Relaxed crystal structures

Hf6PtSn2 (P-62m), relaxed in r2SCAN:
{"group": "P-62m", "cell": {"a": 7.927, "c": 3.517}, "sites": [["Hf", "3f", 0.3978, 0, 0], ["Hf", "3g", 0.7448, 0, 0.5], ["Pt", "1a", 0, 0, 0], ["Sn", "2d", "1/3", "2/3", 0.5]]}

Hf3Pd2PtGa3 (P-6), relaxed in r2SCAN:
{"group": "P-6", "cell": {"a": 7.145, "c": 6.956}, "sites": [["Hf", "3j", 0.0223, 0.4104, 0], ["Hf", "3k", 0.4142, 0.0274, 0.5], ["Pd", "1a", 0, 0, 0], ["Pd", "1b", 0, 0, 0.5], ["Pd", "2h", "1/3", "2/3", 0.2842], ["Pt", "2i", "2/3", "1/3", 0.2158], ["Ga", "6l", 0.004, 0.7348, 0.2501]]}

PrHfPt (P4/nmm), relaxed in r2SCAN:
{"group": "P4/nmm", "origin": 2, "cell": {"a": 4.674, "c": 6.879}, "sites": [["Pr", "2c", 0.25, 0.25, 0.3777], ["Hf", "2a", 0.75, 0.25, 0], ["Pt", "2c", 0.25, 0.25, 0.8062]]}

HfPt2 (Cmcm), relaxed in r2SCAN:
{"group": "Cmcm", "cell": {"a": 4.393, "b": 8.611, "c": 5.45}, "sites": [["Hf", "4c", 0, 0.3061, 0.25], ["Pt", "4a", 0, 0, 0], ["Pt", "4c", 0, 0.6227, 0.25]]}

Hf4Pt2In5 (P2/m), relaxed in r2SCAN:
{"group": "P2/m", "cell": {"a": 7.563, "b": 3.307, "c": 9.285, "beta": 93.82}, "sites": [["Hf", "2m", 0.2816, 0, 0.5677], ["Hf", "2m", 0.3077, 0, 0.1424], ["Pt", "2n", 0.4189, 0.5, 0.363], ["In", "1b", 0, 0.5, 0], ["In", "2n", 0.0347, 0.5, 0.3298], ["In", "2n", 0.3441, 0.5, 0.8625]]}
